Relaxed structures from a DFT study of Rh(CH3C(O)CHC(CH2)O)(CO)2 adsorbed on Rh(211)

They can include metastable forms and reference structures, such as a clean host or a free molecule. Learned potentials proposed many of the starting structures, and made any amorphous part.

A slab (C7H6O4Rh121), relaxed in rev-vdW-DF2 with the first 60 atoms held:
138
Lattice="13.4753 0 0 -2.6951 13.2031 0 0 0 25" pbc="T T F"
Rh 6.738 0 6
Rh -0.27 1.32 6
Rh 6.199 2.641 6
Rh -0.808 3.961 6
Rh 5.66 5.281 6
Rh -1.347 6.601 6
Rh 5.121 7.922 6
Rh -1.887 9.242 6
Rh 4.582 10.562 6
Rh -2.426 11.883 6
Rh 2.156 0.44 6.778
Rh 8.624 1.76 6.778
Rh 1.617 3.081 6.778
Rh 8.085 4.401 6.778
Rh 1.078 5.721 6.778
Rh 7.546 7.042 6.778
Rh 0.539 8.362 6.778
Rh 7.007 9.682 6.778
Rh 0 11.002 6.778
Rh 6.468 12.323 6.778
Rh 11.05 0.88 7.556
Rh 4.043 2.2 7.556
Rh 10.511 3.521 7.556
Rh 3.504 4.841 7.556
Rh 9.972 6.161 7.556
Rh 2.965 7.482 7.556
Rh 9.433 8.802 7.556
Rh 2.426 10.122 7.556
Rh 8.894 11.443 7.556
Rh 1.887 12.763 7.556
Rh 0 0 8.334
Rh 6.468 1.32 8.334
Rh -0.539 2.641 8.334
Rh 5.929 3.961 8.334
Rh -1.078 5.281 8.334
Rh 5.39 6.601 8.334
Rh -1.617 7.922 8.334
Rh 4.851 9.242 8.334
Rh -2.156 10.562 8.334
Rh 4.312 11.883 8.334
Rh 8.894 0.44 9.112
Rh 1.887 1.76 9.112
Rh 8.355 3.081 9.112
Rh 1.347 4.401 9.112
Rh 7.816 5.721 9.112
Rh 0.808 7.042 9.112
Rh 7.277 8.362 9.112
Rh 0.27 9.682 9.112
Rh 6.738 11.002 9.112
Rh -0.269 12.323 9.112
Rh 4.312 0.88 9.89
Rh 10.78 2.2 9.89
Rh 3.773 3.521 9.89
Rh 10.241 4.841 9.89
Rh 3.234 6.161 9.89
Rh 9.702 7.482 9.89
Rh 2.695 8.802 9.89
Rh 9.163 10.122 9.89
Rh 2.156 11.443 9.89
Rh 8.624 12.763 9.89
Rh 12.65 3.955 10.65
Rh 5.643 5.281 10.649
Rh 12.102 6.601 10.65
Rh 5.101 7.92 10.649
Rh 11.031 11.881 10.649
Rh 13.194 1.317 10.651
Rh 6.18 2.635 10.656
Rh 11.569 9.239 10.65
Rh 4.564 10.56 10.653
Rh 4.027 13.201 10.661
Rh 2.129 0.438 11.4
Rh 8.598 1.75 11.441
Rh 1.599 3.074 11.398
Rh 8.061 4.375 11.428
Rh 1.042 5.711 11.4
Rh 7.524 7.028 11.397
Rh 0.508 8.357 11.394
Rh 6.975 9.679 11.391
Rh -0.034 11.001 11.399
Rh 6.434 12.329 11.419
Rh 11.039 0.89 12.192
Rh 4.04 2.199 12.185
Rh 10.508 3.511 12.189
Rh 3.505 4.845 12.181
Rh 9.977 6.14 12.202
Rh 2.961 7.478 12.181
Rh 9.432 8.791 12.172
Rh 2.42 10.129 12.182
Rh 8.893 11.455 12.167
Rh 1.887 12.763 12.18
Rh 0.001 0.006 13.031
Rh 6.46 1.305 13.006
Rh -0.521 2.658 13.025
Rh 5.918 3.991 12.988
Rh 12.379 5.291 13.017
Rh 5.397 6.616 13.025
Rh -1.615 7.927 13.037
Rh 4.848 9.237 13.034
Rh 11.312 10.561 13.031
Rh 4.309 11.869 13.025
Rh 1.855 1.761 13.707
Rh 1.334 4.407 13.691
Rh 7.814 5.736 13.705
Rh 0.79 7.041 13.691
Rh 7.261 8.362 13.689
Rh 0.248 9.684 13.689
Rh 6.729 10.981 13.686
Rh -0.278 12.335 13.696
Rh 8.888 0.388 13.815
Rh 8.336 3.091 13.77
Rh 3.165 6.184 14.419
Rh 9.648 7.501 14.412
Rh 2.627 8.795 14.411
Rh 9.117 10.101 14.405
Rh 2.099 11.413 14.419
Rh 8.624 12.695 14.405
Rh 4.244 0.83 14.511
Rh 10.842 2.173 14.451
Rh 3.705 3.567 14.483
Rh 10.233 4.844 14.47
Rh 6.043 2.653 15.402
C 8.509 0.339 15.929
O 8.082 2.703 16
H 7.439 0.151 16.05
C 8.928 1.706 16.149
C 4.739 4.022 16.084
C 5.102 1.103 16.273
O 10.361 4.414 16.43
H 6.446 12.775 16.392
C 10.309 1.982 16.519
C 10.968 3.262 16.592
H -0.512 4.05 16.564
H 10.855 1.14 16.956
H 12.874 2.347 17.111
C 12.372 3.323 17.138
O 4.771 4.686 17.058
O 5.095 0.64 17.358
H 12.327 3.677 18.181

A slab (C7H6O4Rh121), relaxed in rev-vdW-DF2 with the first 60 atoms held:
138
Lattice="13.4753 0 0 -2.6951 13.2031 0 0 0 25" pbc="T T F"
Rh 6.738 0 6
Rh -0.27 1.32 6
Rh 6.199 2.641 6
Rh -0.808 3.961 6
Rh 5.66 5.281 6
Rh -1.347 6.601 6
Rh 5.121 7.922 6
Rh -1.887 9.242 6
Rh 4.582 10.562 6
Rh -2.426 11.883 6
Rh 2.156 0.44 6.778
Rh 8.624 1.76 6.778
Rh 1.617 3.081 6.778
Rh 8.085 4.401 6.778
Rh 1.078 5.721 6.778
Rh 7.546 7.042 6.778
Rh 0.539 8.362 6.778
Rh 7.007 9.682 6.778
Rh 0 11.002 6.778
Rh 6.468 12.323 6.778
Rh 11.05 0.88 7.556
Rh 4.043 2.2 7.556
Rh 10.511 3.521 7.556
Rh 3.504 4.841 7.556
Rh 9.972 6.161 7.556
Rh 2.965 7.482 7.556
Rh 9.433 8.802 7.556
Rh 2.426 10.122 7.556
Rh 8.894 11.443 7.556
Rh 1.887 12.763 7.556
Rh 0 0 8.334
Rh 6.468 1.32 8.334
Rh -0.539 2.641 8.334
Rh 5.929 3.961 8.334
Rh -1.078 5.281 8.334
Rh 5.39 6.601 8.334
Rh -1.617 7.922 8.334
Rh 4.851 9.242 8.334
Rh -2.156 10.562 8.334
Rh 4.312 11.883 8.334
Rh 8.894 0.44 9.112
Rh 1.887 1.76 9.112
Rh 8.355 3.081 9.112
Rh 1.347 4.401 9.112
Rh 7.816 5.721 9.112
Rh 0.808 7.042 9.112
Rh 7.277 8.362 9.112
Rh 0.27 9.682 9.112
Rh 6.738 11.002 9.112
Rh -0.269 12.323 9.112
Rh 4.312 0.88 9.89
Rh 10.78 2.2 9.89
Rh 3.773 3.521 9.89
Rh 10.241 4.841 9.89
Rh 3.234 6.161 9.89
Rh 9.702 7.482 9.89
Rh 2.695 8.802 9.89
Rh 9.163 10.122 9.89
Rh 2.156 11.443 9.89
Rh 8.624 12.763 9.89
Rh 6.18 2.632 10.649
Rh 5.641 5.276 10.645
Rh 5.099 7.924 10.646
Rh 4.56 10.562 10.647
Rh 13.186 1.317 10.653
Rh 12.649 3.957 10.658
Rh 12.11 6.597 10.658
Rh 11.565 9.237 10.659
Rh 11.03 11.878 10.653
Rh 4.025 13.201 10.651
Rh 2.122 0.439 11.4
Rh 8.593 1.773 11.428
Rh 1.594 3.08 11.402
Rh 8.066 4.381 11.427
Rh 1.055 5.713 11.404
Rh 7.525 7.03 11.393
Rh 0.505 8.349 11.403
Rh 6.981 9.675 11.394
Rh -0.033 10.995 11.395
Rh 6.438 12.322 11.388
Rh 11.05 0.903 12.187
Rh 4.043 2.202 12.184
Rh 10.514 3.522 12.211
Rh 3.504 4.842 12.184
Rh 9.977 6.149 12.211
Rh 2.965 7.483 12.183
Rh 9.434 8.788 12.194
Rh 2.42 10.117 12.181
Rh 8.894 11.44 12.177
Rh 1.88 12.768 12.181
Rh -0.002 0.001 13.032
Rh 6.462 1.309 13.019
Rh -0.519 2.646 13.03
Rh 5.926 3.953 12.981
Rh -1.069 5.293 13.035
Rh 5.388 6.627 12.978
Rh 11.842 7.921 13.035
Rh 4.849 9.256 13.021
Rh -2.153 10.562 13.041
Rh 4.307 11.88 13.03
Rh 8.878 0.41 13.68
Rh 1.894 1.779 13.704
Rh 1.337 4.4 13.716
Rh 7.778 5.728 13.692
Rh 0.82 7.034 13.706
Rh 7.254 8.382 13.689
Rh 0.254 9.676 13.694
Rh 6.714 11.007 13.689
Rh -0.286 12.325 13.691
Rh 8.319 3.059 13.782
Rh 4.266 0.842 14.422
Rh 10.775 2.146 14.443
Rh 2.635 8.824 14.421
Rh 9.102 10.132 14.408
Rh 2.092 11.431 14.41
Rh 8.571 12.728 14.404
Rh 3.773 3.485 14.509
Rh 10.214 4.839 14.461
Rh 3.214 6.201 14.5
Rh 9.596 7.489 14.488
Rh 5.682 5.306 15.354
O 8.183 2.979 15.871
C 4.886 3.605 16.139
C 4.321 6.614 16.079
H 10.554 1.589 16.332
C 9.291 3.434 16.373
C 9.58 4.841 16.509
C 9.038 7.277 16.528
C 8.549 5.902 16.557
O 7.311 5.631 16.683
H 8.286 8.016 16.829
C 10.217 2.437 17.021
O 4.33 7.309 17.03
H 10.018 7.423 17.007
O 5.097 3.021 17.136
H 10.497 5.09 17.057
H 11.103 2.893 17.477
H 9.643 1.877 17.778

A slab (C7H6O4Rh121), relaxed in rev-vdW-DF2 with the first 60 atoms held:
138
Lattice="13.4753 0 0 -2.6951 13.2031 0 0 0 25" pbc="T T F"
Rh 6.738 0 6
Rh -0.27 1.32 6
Rh 6.199 2.641 6
Rh -0.808 3.961 6
Rh 5.66 5.281 6
Rh -1.347 6.601 6
Rh 5.121 7.922 6
Rh -1.887 9.242 6
Rh 4.582 10.562 6
Rh -2.426 11.883 6
Rh 2.156 0.44 6.778
Rh 8.624 1.76 6.778
Rh 1.617 3.081 6.778
Rh 8.085 4.401 6.778
Rh 1.078 5.721 6.778
Rh 7.546 7.042 6.778
Rh 0.539 8.362 6.778
Rh 7.007 9.682 6.778
Rh 0 11.002 6.778
Rh 6.468 12.323 6.778
Rh 11.05 0.88 7.556
Rh 4.043 2.2 7.556
Rh 10.511 3.521 7.556
Rh 3.504 4.841 7.556
Rh 9.972 6.161 7.556
Rh 2.965 7.482 7.556
Rh 9.433 8.802 7.556
Rh 2.426 10.122 7.556
Rh 8.894 11.443 7.556
Rh 1.887 12.763 7.556
Rh 0 0 8.334
Rh 6.468 1.32 8.334
Rh -0.539 2.641 8.334
Rh 5.929 3.961 8.334
Rh -1.078 5.281 8.334
Rh 5.39 6.601 8.334
Rh -1.617 7.922 8.334
Rh 4.851 9.242 8.334
Rh -2.156 10.562 8.334
Rh 4.312 11.883 8.334
Rh 8.894 0.44 9.112
Rh 1.887 1.76 9.112
Rh 8.355 3.081 9.112
Rh 1.347 4.401 9.112
Rh 7.816 5.721 9.112
Rh 0.808 7.042 9.112
Rh 7.277 8.362 9.112
Rh 0.27 9.682 9.112
Rh 6.738 11.002 9.112
Rh -0.269 12.323 9.112
Rh 4.312 0.88 9.89
Rh 10.78 2.2 9.89
Rh 3.773 3.521 9.89
Rh 10.241 4.841 9.89
Rh 3.234 6.161 9.89
Rh 9.702 7.482 9.89
Rh 2.695 8.802 9.89
Rh 9.163 10.122 9.89
Rh 2.156 11.443 9.89
Rh 8.624 12.763 9.89
Rh 13.181 1.322 10.643
Rh 12.106 6.605 10.647
Rh 11.572 9.245 10.649
Rh 6.184 2.635 10.663
Rh 12.641 3.964 10.65
Rh 5.644 5.276 10.657
Rh 5.1 7.915 10.653
Rh 4.559 10.557 10.653
Rh 11.029 11.887 10.659
Rh 4.023 13.199 10.662
Rh 2.131 0.457 11.425
Rh 8.601 1.748 11.407
Rh 1.596 3.083 11.382
Rh 8.062 4.386 11.403
Rh 1.051 5.716 11.399
Rh 7.516 7.03 11.395
Rh 0.507 8.366 11.389
Rh 6.972 9.678 11.398
Rh -0.037 11.03 11.433
Rh 6.439 12.319 11.401
Rh 11.046 0.878 12.186
Rh 4.06 2.201 12.198
Rh 10.513 3.513 12.187
Rh 3.512 4.828 12.191
Rh 9.969 6.151 12.183
Rh 2.967 7.477 12.181
Rh 9.424 8.803 12.18
Rh 2.422 10.143 12.182
Rh 8.886 11.438 12.179
Rh 1.876 12.781 12.209
Rh 13.458 -0.001 12.981
Rh 6.473 1.325 13.048
Rh -0.545 2.67 12.974
Rh 5.945 3.953 13.031
Rh 12.391 5.307 13.026
Rh 5.403 6.593 13.039
Rh 11.85 7.929 13.028
Rh 4.841 9.23 13.031
Rh 11.307 10.55 13.019
Rh 4.315 11.884 13.038
Rh 8.88 0.426 13.717
Rh 1.857 1.817 13.664
Rh 8.396 3.054 13.717
Rh 1.317 4.446 13.678
Rh 7.815 5.707 13.698
Rh 0.786 7.06 13.688
Rh 7.257 8.355 13.688
Rh 0.247 9.676 13.685
Rh 6.727 11.002 13.694
Rh -0.326 12.325 13.754
Rh 10.201 4.844 14.425
Rh 3.175 6.195 14.409
Rh 9.642 7.465 14.412
Rh 2.632 8.794 14.409
Rh 9.11 10.071 14.418
Rh 2.12 11.396 14.423
Rh 4.247 0.852 14.511
Rh 10.841 2.202 14.529
Rh 3.75 3.584 14.484
Rh 8.596 12.682 14.513
Rh -0.184 1.013 15.535
O 1.372 2.542 15.711
O -0.963 12.883 15.769
C 11.919 2.399 16.128
C 2.624 2.591 16.206
C 9.529 12.658 16.221
C 2.896 0.026 16.32
C 3.376 1.365 16.467
C 3.166 3.869 16.545
H 0.934 11.196 16.493
H 2.449 4.68 16.702
H 4.228 1.489 17.142
O 11.997 3 17.141
C 0.878 12.126 17.096
H 4.066 3.904 17.165
O 9.618 12.111 17.262
H 1.881 12.41 17.441
H 0.252 11.878 17.972
